Relaxed structures: I4/mmm WSi2(110) on Pm-3m SrTiO3(110)

5 cells of WSi2(110) on 4 of SrTiO3(110), with [3-31] along [001]; the film is strained by −0.3% and −2.1% in the plane and +0.5% along its normal. The learned potential PET-MAD placed the film on the substrate, for up to three pairs of terminations. DFT then relaxed up to 6 Å on each side of the interface, with the rest of the substrate held and the rest of the film rigid, and the same atoms of each slab alone.

The strained slab of I4/mmm WSi2(110) alone (60 Si and 30 W atoms), relaxed in r2SCAN+rVV10:
90
Lattice="-7.804 0 0 -3.902 -11.0365 0 0 0 25.6" pbc="T T F"
Si -8.802 -9.579 7.061
Si -3.699 -9.637 7.061
Si -7.601 -7.43 7.061
Si -4.9 -7.371 7.061
Si -8.802 -5.164 7.061
Si -3.699 -5.222 7.061
Si -7.601 -3.015 7.061
Si -4.9 -2.957 7.061
Si -3.699 -0.808 7.061
Si -0.998 -0.75 7.061
W -6.251 -9.608 7.197
W -10.153 -7.401 7.197
W -6.251 -5.193 7.197
W -2.349 -2.986 7.197
W -6.251 -0.779 7.197
Si -9.512 -10.717 9.356
Si -6.893 -10.708 9.356
W -4.3 -10.713 9.406
Si -10.795 -8.501 9.356
W -8.202 -8.505 9.406
Si -5.61 -8.51 9.356
Si -9.512 -6.303 9.356
Si -6.893 -6.293 9.356
W -4.3 -6.298 9.406
W -8.202 -4.091 9.406
Si -5.61 -4.095 9.356
Si -2.991 -4.086 9.356
Si -6.893 -1.879 9.356
W -4.3 -1.883 9.406
Si -1.708 -1.888 9.356
Si -8.851 -9.61 11.654
W -6.252 -9.61 11.658
Si -3.653 -9.61 11.655
W -10.154 -7.403 11.658
Si -7.555 -7.403 11.655
Si -4.949 -7.403 11.654
Si -8.851 -5.196 11.654
W -6.252 -5.196 11.658
Si -3.653 -5.196 11.655
Si -7.555 -2.988 11.655
Si -4.949 -2.988 11.654
W -2.35 -2.988 11.658
W -6.252 -0.781 11.658
Si -3.653 -0.781 11.655
Si -1.047 -0.781 11.654
Si -9.508 -10.719 13.926
Si -6.896 -10.711 13.928
W -4.302 -10.716 13.927
Si -10.798 -8.504 13.928
W -8.204 -8.508 13.927
Si -5.606 -8.512 13.926
Si -9.508 -6.305 13.926
Si -6.896 -6.297 13.928
W -4.302 -6.301 13.927
W -8.204 -4.094 13.927
Si -5.606 -4.097 13.926
Si -2.994 -4.09 13.928
Si -6.896 -1.882 13.928
W -4.302 -1.886 13.927
Si -1.704 -1.89 13.926
W -6.253 -9.609 16.139
W -10.155 -7.402 16.139
W -6.253 -5.195 16.139
W -2.351 -2.987 16.139
W -6.253 -0.78 16.139
Si -8.851 -9.612 16.216
Si -3.653 -9.607 16.215
Si -7.555 -7.399 16.215
Si -4.949 -7.405 16.216
Si -8.851 -5.198 16.216
Si -3.653 -5.192 16.215
Si -7.555 -2.985 16.215
Si -4.949 -2.99 16.216
Si -3.653 -0.777 16.215
Si -1.047 -0.783 16.216
W -4.297 -10.714 18.351
W -8.199 -8.507 18.351
W -4.297 -6.3 18.351
W -8.199 -4.092 18.351
W -4.297 -1.885 18.351
Si -9.526 -10.735 18.52
Si -6.875 -10.692 18.529
Si -10.777 -8.485 18.529
Si -5.624 -8.527 18.52
Si -9.526 -6.32 18.52
Si -6.875 -6.277 18.529
Si -5.624 -4.113 18.52
Si -2.973 -4.07 18.529
Si -6.875 -1.863 18.529
Si -1.722 -1.906 18.52
